Relaxed structures: amorphous SiO2/HfO2 with an oxide layer of 75% Yb and 25% P

Each slab has the added oxide between SiO2 below and HfO2 above. Learned potentials melted, quenched and relaxed it. DFT then relaxed only its middle, for up to 12 steps.

A slab (Hf24O110P2Si24Yb6), relaxed in r2SCAN:
166
Lattice="10.5 0 0 0 10.5 0 0 0 29" pbc="T T F"
O 3.003 5.303 5.054
O 2.218 7.992 5.088
O 0.328 6.162 5.287
O 0.389 10.054 5.324
O 3.007 0.001 5.617
O 3.948 2.685 5.608
Si 1.937 6.441 5.592
O 8.006 0.011 5.745
O 5.602 4.932 5.834
O 9.13 8.247 5.813
Si 1.809 9.397 5.85
Si 4.059 4.326 5.9
O 8.254 5.712 6.052
Si 9.46 9.825 6.108
Si 9.542 6.713 6.165
Si 3.913 1.186 6.327
O 5.473 0.71 6.483
Si 6.841 5.403 6.832
Si 6.946 0.243 6.989
O 2.064 6.485 7.217
O 3.537 4.511 7.381
O 1.465 8.93 7.412
O 9.767 10.467 7.598
O 6.519 6.773 7.655
O 10.076 6.903 7.692
O 3.166 1.264 7.772
O 7.665 1.368 7.94
O 7.048 4.171 7.887
O 6.835 9.361 7.859
Si 1.074 7.456 8.053
Si 9.141 1.09 8.614
Si 6.793 7.977 8.714
O 10.055 2.446 8.85
Si 3.488 4.294 8.971
O 2.193 3.331 9.167
Si 3.158 0.675 9.367
O 4.951 3.758 9.42
Si 6.545 4.044 9.422
O 0.189 4.923 9.486
O 5.402 7.865 9.547
O 3.447 9.562 9.454
Si 0.624 3.377 9.606
O 1.022 7.422 9.664
O 7.928 7.764 9.832
O 3.248 5.567 9.933
O 9.038 0.354 10.004
O 1.737 0.951 10.104
O 7.264 2.831 10.188
O 6.976 5.4 10.225
O 4.182 1.266 10.528
Si 0.355 6.181 10.484
Si 4.353 8.636 10.463
Si 7.848 6.553 10.931
O 0.575 2.999 11.198
O 9.438 6.33 11.221
O 3.542 7.59 11.411
Si 3.052 6.039 11.49
O 5.202 9.593 11.466
Si 9.168 0.396 11.604
Si 1.276 1.542 11.571
O 1.38 5.923 11.717
Si 7.302 2.553 11.79
Si 4.862 0.631 11.897
O 0.234 0.406 12.057
O 8.286 9.702 12.105
O 6.125 1.551 12.202
O 8.685 1.84 12.155
O 7.417 6.773 12.504
O 7.218 3.927 12.571
O 2.253 2.019 12.742
O 3.443 5.083 12.698
O 4.238 0.378 13.394
Yb 1.57 4.294 13.527
O 0.259 8.271 13.529
Yb 8.641 8.361 13.543
Hf 7.894 5.167 13.887
O 9.791 4.429 14.259
O 2.637 8.631 14.418
P 1.131 8.879 14.612
Yb 2.582 1.065 14.688
O 0.861 10.367 14.806
Yb 5.151 9.496 14.884
O 7.604 9.556 14.917
O 8.666 6.757 14.967
O 1.385 2.787 15.12
O 6.534 4.912 15.202
O 1.587 5.7 15.208
O 8.545 1.629 15.32
O 4.92 7.499 15.697
Hf 10.042 2.849 15.847
Si 7.765 0.348 15.886
Hf 10.28 6.188 15.912
O 0.779 8.134 15.948
O 6.186 0.491 16.224
Yb 2.853 7.215 16.191
O 3.777 10.452 16.156
Hf 5.623 5.813 16.669
O 9.514 4.542 16.825
O 8.558 0.021 17.342
O 3.754 5.497 17.311
O 10.435 2.173 17.616
Hf 4.816 0.517 17.824
O 9.968 6.837 17.829
O 6.777 6.993 17.827
O 4.497 2.444 17.937
O 6.405 4.44 18.007
O 2.804 7.656 18.303
Yb 8.29 5.388 18.391
O 2.991 0.374 18.742
O 6.804 1.146 18.683
P 8.086 0.292 18.795
O 5.058 9.31 19.026
O 1.73 3.994 19.145
Hf 3.085 5.631 19.217
Hf 10.308 2.797 19.441
Hf 6.076 3.102 19.442
O 7.896 9.405 19.403
Hf 3.043 2.406 19.523
Hf 6.379 7.916 19.542
O 8.409 3.642 19.558
Hf 10.271 7.747 19.57
Hf 2.876 9.096 19.629
O 0.937 9.274 19.619
O 9.011 1.068 19.709
O 4.354 4.121 19.835
O 4.761 6.744 20.032
O 8.315 6.829 20.038
O 1.257 1.609 20.143
O 1.276 6.532 20.07
O 4.822 1.523 20.164
O 3.039 2.693 21.68
O 6.536 2.694 21.676
O 10.037 2.695 21.677
O 3.039 7.941 21.663
O 6.542 7.944 21.663
O 10.046 7.941 21.661
O 3.04 0.166 21.867
O 6.539 0.168 21.871
O 10.042 0.168 21.865
O 3.042 5.412 21.863
O 6.54 5.415 21.855
O 10.041 5.414 21.861
Hf 1.292 6.529 22.143
Hf 4.791 6.53 22.142
Hf 8.291 6.532 22.141
Hf 1.291 1.282 22.159
Hf 4.79 1.283 22.163
Hf 8.291 1.283 22.16
Hf 10.042 9.191 23.249
Hf 3.041 3.946 23.262
Hf 6.54 3.95 23.257
Hf 10.039 3.947 23.259
Hf 3.04 9.19 23.251
Hf 6.541 9.192 23.253
O 1.286 2.648 23.634
O 4.792 2.651 23.637
O 8.288 2.653 23.633
O 1.29 7.893 23.619
O 4.794 7.898 23.614
O 8.293 7.899 23.614
O 1.291 5.091 23.677
O 4.792 5.096 23.677
O 8.288 5.097 23.675
O 1.29 10.335 23.681
O 4.787 10.339 23.686
O 8.294 10.339 23.681

A slab (Hf24O110P2Si24Yb6), relaxed in r2SCAN:
166
Lattice="10.5 0 0 0 10.5 0 0 0 29" pbc="T T F"
O 2.867 2.865 5.116
O 5.545 3.432 5.082
O 0.218 3.483 5.077
O 0.972 0.906 5.214
O 7.656 1.917 5.151
O 0.403 8.743 5.271
O 8.999 10.304 5.271
O 10.279 6.094 5.388
O 8.203 4.44 5.487
Si 1.363 2.436 5.604
Si 7.058 3.302 5.699
Si 9.795 4.607 5.838
O 2.228 7.192 5.8
Si 0.024 10.211 5.792
Si 7.805 0.562 6.016
Si 4.264 2.882 5.962
Si 0.621 7.326 6.011
O 6.435 10.212 6.012
O 4.045 9.175 6.261
O 4.459 1.349 6.49
Si 3.308 7.849 6.809
Si 5.028 10.358 6.794
O 4.31 6.599 7.099
O 1.403 2.57 7.226
O 4.238 3.925 7.219
O 6.815 3.069 7.27
O 10.083 4.404 7.449
O 0.079 10.281 7.43
O 8.265 0.832 7.561
O 2.075 5.135 7.631
O 0.199 7.421 7.596
Si 3.682 5.298 7.853
Si 1.043 3.939 8.026
O 2.537 8.238 8.198
O 5.268 10.115 8.373
Si 9.358 0.05 8.482
Si 6.852 3.43 8.84
Si 1.115 7.993 8.875
O 8.739 9.157 9.026
O 7.443 4.9 9.106
O 5.277 3.342 9.415
O 3.724 5.543 9.458
O 1.007 3.517 9.553
O 9.916 0.903 9.726
O 7.629 2.439 9.831
O 0.882 9.311 9.814
O 4.313 1.133 10.039
O 1.321 6.79 9.981
Si 5.259 10.203 9.994
O 6.506 8.268 10.101
Si 8.088 8.417 10.311
O 8.694 6.865 10.401
Si 0.625 0.236 10.589
O 6.652 0.26 10.643
P 4.637 2.516 10.553
Si 7.726 5.507 10.609
Si 2.658 6 10.606
O 1.768 1.352 10.845
Si 1.631 3.14 11.015
O 4.422 9.257 10.971
O 3.38 3.175 11.062
Si 7.176 1.682 11.213
O 6.297 5.851 11.235
O 1.803 4.873 11.404
O 8.687 4.652 11.584
Hf 5.295 7.528 11.601
O 5.703 2.441 11.661
O 3.481 6.818 11.683
O 8.464 9.102 11.727
Yb 10.421 5.976 11.918
O 0.177 10.403 12.122
O 0.604 2.941 12.258
O 8.142 1.773 12.427
O 0.028 7.843 12.697
Si 9.712 9.2 12.796
Yb 9.229 3.284 13.421
O 6.091 7.52 13.42
Yb 1.493 1.288 13.469
O 10.211 5.2 13.824
O 9.284 9.693 14.262
O 1.438 9.984 14.624
O 10.487 2.051 14.707
O 2.642 2.567 14.724
O 8.232 7.078 14.692
P 6.758 7.321 14.77
O 4.23 0.37 15.335
O 8.203 4.348 15.251
O 5.627 3.431 15.367
O 6.125 6.027 15.517
Hf 9.743 5.907 15.606
O 6.302 8.433 15.678
O 3.261 7.566 15.78
Hf 2.948 9.484 15.836
Si 6.717 4.448 15.935
Hf 4.207 2.184 16.012
O 1.068 4.964 16.046
Hf 10.299 9.625 15.987
Hf 1.09 2.997 16.131
O 0.114 7.675 16.056
Hf 5.07 7.454 17.045
O 1.495 10.012 17.136
Yb 1.961 6.505 17.185
O 2.545 2.286 17.269
O 10.085 2.712 17.353
O 6.937 4.365 17.52
O 9.066 10.235 17.545
O 9.654 5.531 17.738
O 4.014 5.836 17.691
O 4.09 9.162 17.74
O 4.933 1.747 17.877
Hf 8.739 3.731 18.263
O 6.265 7.485 18.475
Yb 2.937 0.549 18.573
O 1.044 7.546 18.769
Si 8.315 0.394 18.86
O 7.808 1.997 18.881
O 1.929 5.164 19.17
O 6.837 10.402 19.299
Hf 3.83 5.387 19.615
Hf 5.739 1.851 19.656
Hf 0.064 5.811 19.673
Yb 5.385 8.909 19.706
Hf 0.294 9.105 19.789
O 9.433 4.133 20.048
O 1.703 10.332 19.962
O 9.358 0.07 20.069
O 4.58 3.586 20.084
O 4.426 0.404 20.156
O 4.079 7.222 20.247
O 9.555 7.383 20.282
O 0.31 2.008 21.843
O 5.559 2.007 21.841
O 0.312 5.508 21.844
O 5.561 5.509 21.844
O 0.311 9.007 21.843
O 5.561 9.007 21.844
O 3.032 2.006 22.038
O 8.283 2.005 22.037
O 3.032 5.504 22.038
O 8.283 5.504 22.039
O 3.033 9.003 22.039
O 8.282 9.004 22.039
Hf 4.146 0.254 22.326
Hf 9.396 0.255 22.326
Hf 4.146 3.754 22.326
Hf 9.398 3.754 22.327
Hf 4.147 7.254 22.328
Hf 9.397 7.255 22.327
Hf 1.56 2.003 23.427
Hf 6.81 2.003 23.427
Hf 1.56 5.503 23.429
Hf 6.811 5.503 23.428
Hf 1.561 9.001 23.428
Hf 6.811 9.002 23.427
O 0.265 0.257 23.8
O 2.706 0.253 23.849
O 5.514 0.258 23.8
O 7.956 0.253 23.849
O 0.264 3.757 23.801
O 5.515 3.757 23.799
O 0.264 7.258 23.803
O 5.514 7.257 23.802
O 2.706 3.753 23.852
O 7.957 3.753 23.851
O 2.705 7.251 23.851
O 7.955 7.252 23.851

A slab (Hf24O110P2Si24Yb6), relaxed in r2SCAN:
166
Lattice="10.5 0 0 0 10.5 0 0 0 29" pbc="T T F"
O 1.528 5.65 5.031
O 10.086 7.745 5.13
O 2.357 2.89 5.233
O 7.409 8.107 5.219
O 4.692 8.739 5.172
O 2.846 0.21 5.28
O 0.362 1.265 5.306
O 3.949 4.829 5.656
Si 0.961 7.053 5.713
O 2.122 8.178 5.651
O 8.904 10.155 5.7
Si 1.901 1.433 5.794
Si 2.369 4.428 5.786
O 8.444 2.309 5.932
O 6.804 4.389 5.945
Si 8.849 8.543 5.852
Si 3.306 9.261 5.878
Si 5.981 8.136 5.982
Si 9.491 1.085 6.152
Si 5.364 5.053 6.426
O 5.612 6.641 6.466
Si 8.04 3.655 6.755
O 9.398 4.539 7.007
O 1.598 4.3 7.242
O 0.579 6.617 7.23
O 6.166 9.104 7.29
O 1.927 1.31 7.427
O 8.875 8.168 7.426
O 3.611 9.394 7.478
O 9.86 1.13 7.739
Si 0.256 5.11 7.745
O 5.057 4.369 7.857
O 7.438 3.297 8.232
Si 4.966 9.235 8.369
Si 0.757 1.27 8.544
Si 8.048 8.729 8.718
Si 6.052 3.633 8.966
O 7.739 10.28 9.004
O 5.195 0.005 9.281
O 4.861 7.969 9.332
O 0.209 5.067 9.353
O 1.007 10.429 9.404
O 0.525 2.526 9.544
O 5.958 2.215 9.718
O 7.805 7.574 9.726
Si 6.539 0.675 9.899
O 6.039 4.83 10.08
Si 10.429 3.795 10.397
O 2.748 8.869 10.62
O 8.877 3.974 10.729
Si 4.09 7.99 10.807
Si 1.343 9.679 10.813
O 3.885 6.365 10.952
O 0.228 8.494 11.042
Yb 7.974 5.844 11.056
Si 4.946 5.217 11.286
O 6.97 0.407 11.383
O 4.173 3.84 11.602
O 0.774 3.847 11.8
O 1.233 0.205 12.039
O 4.982 8.578 11.988
O 6.109 5.731 12.324
O 9.319 6.664 12.328
O 4.301 1.251 12.407
Si 0.075 7.639 12.424
O 1.486 6.852 12.724
Si 3.996 2.745 12.787
Yb 5.652 10.316 12.877
Si 1.054 3.525 13.363
O 2.533 2.827 13.472
O 10.39 8.715 13.666
Yb 0.313 0.42 13.874
O 5.187 3.262 13.886
O 3.606 5.596 13.882
O 7.225 1.573 14.069
O 10.497 2.578 14.148
Si 2.112 6.135 14.054
O 1.082 4.843 14.338
Yb 5.605 5.659 14.351
O 7.326 4.149 14.547
P 6.551 2.849 14.625
O 5.306 0.04 15.04
O 5.22 7.619 15.194
O 1.805 10.135 15.164
O 1.94 7.14 15.299
Hf 0.481 8.371 15.617
O 9.401 10.184 15.681
Hf 3.543 0.266 15.972
O 6.171 2.471 16.036
O 9.647 6.939 16
Hf 7.098 0.505 16.06
Yb 10.091 3.519 16.336
O 7.062 6.509 16.263
P 6.035 7.727 16.458
O 6.892 8.968 16.56
O 0.666 1.833 16.813
O 3.344 1.969 16.887
O 8.535 1.774 17.007
Si 8.55 6.488 17.041
Hf 10.111 0.327 17.511
O 8.733 4.934 17.488
O 0.587 9.058 17.473
O 3.793 9.809 17.578
O 5.262 7.345 17.712
O 6.203 0.704 17.815
O 1.02 4.13 17.828
Hf 2.068 2.214 18.329
O 8.469 7.276 18.453
O 1.715 7.05 18.594
Hf 7.668 1.801 18.945
O 1.153 0.503 18.977
O 8.707 10.422 18.958
O 6.675 3.548 19.207
Hf 4.964 10.319 19.224
Hf 1.603 8.885 19.28
O 9.213 3.017 19.352
Hf 1.553 5.308 19.373
O 2.799 3.667 19.503
Hf 8.394 4.771 19.538
Hf 4.998 7.238 19.747
O 3.718 1.285 19.777
O 6.36 8.814 19.819
Hf 8.461 8.637 19.919
O 3.634 8.809 19.893
Yb 4.752 3.269 20.073
O 10.185 5.578 20.184
O 3.499 5.941 20.209
O 6.683 6 20.213
O 10.38 8.769 20.223
O 6.474 0.933 20.283
O 1.485 2.139 21.818
O 4.986 2.138 21.82
O 8.489 2.141 21.819
O 1.488 7.387 21.818
O 4.987 7.388 21.815
O 8.487 7.39 21.817
O 1.491 4.862 22.014
O 4.989 4.861 22.015
O 8.489 4.863 22.013
O 1.493 10.113 22.016
O 4.989 10.111 22.015
O 8.489 10.113 22.014
Hf 3.242 0.727 22.305
Hf 6.739 0.727 22.304
Hf 10.241 0.726 22.302
Hf 3.24 5.976 22.302
Hf 6.739 5.977 22.301
Hf 10.24 5.977 22.3
Hf 1.49 3.39 23.403
Hf 4.989 3.391 23.404
Hf 8.49 3.391 23.403
Hf 1.49 8.64 23.402
Hf 4.989 8.639 23.402
Hf 8.488 8.641 23.402
O 3.237 2.099 23.774
O 6.739 2.098 23.774
O 10.24 2.094 23.775
O 3.24 4.539 23.832
O 6.74 4.539 23.829
O 10.24 4.536 23.825
O 3.241 7.348 23.772
O 6.738 7.347 23.772
O 10.238 7.345 23.772
O 3.24 9.788 23.834
O 6.739 9.788 23.83
O 10.24 9.785 23.825

A slab (Hf24O110P2Si24Yb6), relaxed in r2SCAN:
166
Lattice="10.5 0 0 0 10.5 0 0 0 29" pbc="T T F"
O 2.196 9.582 5.009
O 3.457 1.497 5.148
O 4.907 9.695 5.167
O 2.229 6.995 5.294
O 3.56 4.339 5.391
O 10.252 8.343 5.524
Si 3.481 10.419 5.579
Si 1.383 8.343 5.728
O 7.583 8.795 5.779
Si 3.714 2.834 6.078
Si 2.72 5.62 6.058
Si 6.082 9.27 6.244
O 10.402 2.577 6.289
O 9.355 0.16 6.364
O 1.267 4.969 6.378
Si 9.071 9.065 6.435
O 5.261 2.635 6.598
O 6.335 0.138 7.059
Si 9.438 1.567 7.145
Si 0.986 3.529 7.053
O 5.471 8.047 7.108
O 2.467 2.821 7.175
O 3.37 10.364 7.22
O 7.912 2.169 7.298
O 3.667 6.087 7.304
O 1.453 8.596 7.334
Si 6.341 1.71 7.414
O 9.073 8.654 8.024
Si 4.519 7.212 8.117
Si 2.511 9.425 8.238
O 0.241 3.894 8.426
O 10.253 1.353 8.539
O 9.43 6.233 8.764
O 3.45 8.221 8.828
O 6.08 1.724 8.973
O 5.124 6.372 9.347
Si 9.06 7.702 9.311
Si 9.899 4.829 9.437
O 1.744 10.294 9.351
O 4.915 3.83 9.744
Si 0.566 0.809 9.832
O 8.602 3.978 9.969
O 7.593 7.889 9.97
Si 5.481 2.426 10.244
O 2.773 5.155 10.216
Si 4.407 5.246 10.299
O 10.153 8.055 10.481
O 9.975 0.085 10.784
O 1.279 1.914 10.812
O 0.23 5.198 10.769
O 4.384 1.462 10.877
O 6.54 10.253 11.064
Si 7.004 8.733 11.245
O 6.665 2.742 11.357
Si 1.704 5.307 11.44
Si 8.101 3.564 11.452
Si 9.931 9.184 11.629
O 4.769 5.535 11.824
O 5.976 7.801 12.03
O 8.386 9.089 12.159
O 3.643 9.664 12.24
Si 4.177 0.649 12.262
Si 1.66 2.318 12.342
O 8.953 2.465 12.271
O 1.991 6.591 12.306
O 1.577 3.954 12.458
O 8.144 4.805 12.499
Yb 3.83 7.599 12.626
Yb 7.508 0.773 12.655
O 3.01 1.656 12.933
O 0.373 9.337 12.913
Yb 6.402 5.962 13.216
O 5.398 0.885 13.341
O 0.563 1.889 13.489
Yb 9.86 3.899 13.821
O 7.576 7.398 14.2
O 4.67 6.721 14.326
Hf 0.325 0.153 14.41
O 8.72 0.239 14.449
O 8.45 3.051 15.084
O 6.203 4.577 15.069
O 2.177 10.297 15.162
Yb 4.449 0.868 15.338
O 3.215 4.499 15.438
P 7.946 7.125 15.649
O 0.609 3.655 15.728
O 8.811 5.902 15.746
O 5.814 9.755 15.699
O 6.119 2.022 15.841
Si 6.992 3.38 15.819
Hf 4.69 5.695 16.041
O 8.617 8.424 16.203
Hf 7.684 10.217 16.173
O 0.122 0.964 16.34
Si 2.161 3.681 16.344
O 6.524 7.06 16.433
O 2.766 2.146 16.533
Hf 9.551 2.634 16.917
O 3.812 7.251 17.002
Hf 1.921 0.295 17.11
O 7.626 3.742 17.297
O 8.246 1.173 17.427
Hf 5.363 8.579 17.416
O 3.884 10.151 17.487
O 0.952 9.061 17.67
O 2.209 4.494 17.782
O 5.14 4.917 18.015
O 6.984 9.639 18.043
Yb 2.077 7.215 18.236
O 0.011 6.286 18.337
O 0.003 3.104 18.465
O 7.805 6.362 18.575
O 1.943 0.478 19.193
Hf 7.143 4.316 19.231
P 9.191 6.525 19.152
Hf 7.507 0.742 19.354
O 4.866 8.469 19.361
Hf 3.756 4.33 19.451
Hf 0.757 4.518 19.546
O 8.125 2.681 19.643
Hf 0.425 9.665 19.553
Hf 3.9 10.178 19.662
O 9.269 0.121 19.821
O 5.509 0.71 19.799
O 2.405 5.785 19.817
O 9.386 7.884 19.856
O 2.213 3.139 20.037
O 5.523 3.443 20.032
O 9.246 5.248 20.045
O 2.052 8.434 20
O 0.339 4.241 21.622
O 3.839 4.24 21.623
O 7.341 4.242 21.622
O 0.339 9.489 21.604
O 3.836 9.488 21.604
O 7.338 9.489 21.606
O 0.341 1.718 21.813
O 3.844 1.715 21.812
O 7.343 1.718 21.814
O 0.34 6.963 21.805
O 3.841 6.963 21.807
O 7.34 6.963 21.806
Hf 2.092 2.832 22.109
Hf 5.592 2.832 22.109
Hf 9.091 2.833 22.108
Hf 2.09 8.08 22.089
Hf 5.591 8.08 22.088
Hf 9.091 8.079 22.089
Hf 0.341 0.243 23.192
Hf 3.842 0.241 23.192
Hf 7.342 0.243 23.193
Hf 0.34 5.499 23.202
Hf 3.84 5.5 23.203
Hf 7.34 5.5 23.203
O 2.092 1.393 23.628
O 5.593 1.392 23.631
O 9.092 1.392 23.631
O 2.088 4.207 23.577
O 5.59 4.208 23.577
O 9.089 4.207 23.578
O 2.089 6.649 23.622
O 5.59 6.65 23.624
O 9.09 6.649 23.624
O 2.092 9.455 23.557
O 5.589 9.454 23.556
O 9.093 9.452 23.557

A slab (Hf24O110P2Si24Yb6), relaxed in r2SCAN:
166
Lattice="10.5 0 0 0 10.5 0 0 0 30" pbc="T T F"
O 2.8 1.732 5.458
O 3.78 4.45 5.551
O 2.109 9.531 5.691
O 5.702 6.305 5.806
O 2.849 6.98 5.883
Si 3.501 2.99 6.24
Si 4.111 5.93 6.202
O 8.087 7.658 6.277
Si 2.239 0.499 6.389
Si 1.842 8.138 6.532
O 0.204 7.961 6.589
O 4.866 2.257 6.731
O 8.111 5.045 6.679
Si 7.133 6.383 6.678
O 0.777 1.049 6.816
O 9.102 10.183 6.794
Si 9.228 8.556 7.046
O 8.94 2.442 7.104
Si 9.775 1.052 7.403
O 2.535 3.349 7.505
O 3.264 0.193 7.67
Si 8.142 3.76 7.704
O 4.159 5.885 7.826
O 6.579 3.515 7.982
O 2.259 8.384 8.101
Si 5.511 2.351 8.205
O 6.653 6.576 8.221
O 4.837 8.443 8.235
O 8.918 8.432 8.637
Si 3.508 9.333 8.564
Si 5.133 6.892 8.669
O 6.283 1.079 8.851
O 9.939 0.973 9.023
Si 2.794 3.078 9.074
O 8.663 4.085 9.215
O 4.367 2.756 9.274
O 1.926 1.878 9.588
O 2.138 4.39 9.868
O 0.271 6.426 10.046
Si 9.459 7.525 10.039
O 3.735 10.09 10.012
Si 0.529 1.322 10.13
O 4.679 6.757 10.219
Si 8.739 3.079 10.519
O 8.172 6.702 10.672
O 1.136 10.44 10.666
O 7.744 1.909 10.858
Si 1.3 5.373 10.889
O 2.443 8.237 10.928
Yb 5.792 1.359 10.987
O 10.242 2.478 10.978
Si 2.531 9.836 11.11
O 9.835 8.629 11.151
Si 3.634 7.203 11.37
O 8.513 4.228 11.635
O 2.613 6.018 11.813
Si 7.926 5.734 11.961
O 0.569 4.787 12.192
O 6.395 5.386 12.387
O 5.619 2.838 12.532
O 4.443 7.953 12.55
O 3.167 10.283 12.518
O 5.769 10.332 12.648
Si 10.022 8.94 12.738
O 0.353 10.328 12.898
Si 4.467 9.49 13.14
O 8.754 6.062 13.289
Yb 9.554 3.581 13.44
Si 6.165 4.069 13.413
O 8.552 9.169 13.401
O 0.243 7.795 13.603
O 9.148 1.471 13.914
Yb 1.33 6.047 13.947
O 1.071 2.197 14.001
Yb 7.342 0.247 14.168
Si 0.141 0.829 14.152
O 7.556 3.687 14.259
O 2.76 4.317 14.495
O 5.404 4.622 14.743
O 4.253 9.383 14.739
Yb 8.359 7.496 14.829
O 0.26 4.411 14.962
Si 1.56 3.38 15.058
O 6.553 8.761 15.168
O 0.425 0.022 15.469
O 4.761 7.062 15.591
O 6.301 1.343 15.727
P 5.126 8.54 15.802
O 2.077 6.421 15.921
Hf 3.89 5.262 16.03
O 7.571 6.095 16.165
O 8.362 0.171 16.308
Hf 6.896 4.188 16.346
O 1.963 2.853 16.489
O 9.283 8.025 16.643
P 7.364 1.201 16.821
O 7.999 2.58 17.04
O 5.133 3.733 17.105
O 4.907 9.051 17.165
Hf 10.256 9.781 17.188
O 1.36 8.819 17.833
O 3.541 5.693 17.898
Hf 1.637 6.829 17.886
Hf 8.305 6.841 18.034
O 6.686 0.732 18.134
O 0.362 1.016 18.085
O 7.42 4.976 18.264
O 3.149 0.959 18.359
Hf 1.742 2.514 18.424
O 1.393 4.593 18.535
O 10.167 6.379 18.587
Hf 4.868 1.889 18.814
O 9.131 9.817 18.915
O 7.199 8.045 19.149
O 3.45 3.235 19.444
O 2.777 7.415 19.439
Yb 3.006 9.596 19.588
O 0.07 2.794 19.789
Hf 7.076 9.902 19.817
O 6.199 2.849 19.884
Hf 3.228 5.252 19.856
Hf 10.162 0.769 19.976
Hf 10.372 4.778 20.005
O 5.106 0.189 20.083
Hf 6.702 4.654 20.13
O 1.508 0.356 20.53
O 8.52 5.503 20.543
O 5.066 5.692 20.512
O 8.272 0.773 20.661
O 1.453 5.672 20.7
O 3.246 4.462 22.199
O 6.746 4.461 22.201
O 10.246 4.463 22.202
O 3.247 9.711 22.199
O 6.746 9.711 22.2
O 10.245 9.713 22.198
O 3.246 1.738 22.395
O 6.747 1.739 22.397
O 10.246 1.739 22.396
O 3.246 6.989 22.397
O 6.748 6.988 22.396
O 10.247 6.99 22.393
Hf 1.495 0.626 22.681
Hf 4.996 0.626 22.684
Hf 8.495 0.627 22.683
Hf 1.496 5.877 22.684
Hf 4.996 5.876 22.684
Hf 8.497 5.876 22.684
Hf 3.246 3.212 23.782
Hf 6.746 3.213 23.785
Hf 10.247 3.212 23.785
Hf 3.247 8.462 23.784
Hf 6.748 8.461 23.783
Hf 10.247 8.461 23.782
O 1.495 2.065 24.207
O 4.996 2.066 24.208
O 8.497 2.067 24.209
O 1.499 4.506 24.156
O 4.992 4.507 24.157
O 8.493 4.508 24.159
O 1.495 7.316 24.209
O 4.997 7.316 24.209
O 8.499 7.316 24.209
O 1.494 9.757 24.155
O 4.996 9.756 24.157
O 8.495 9.756 24.157
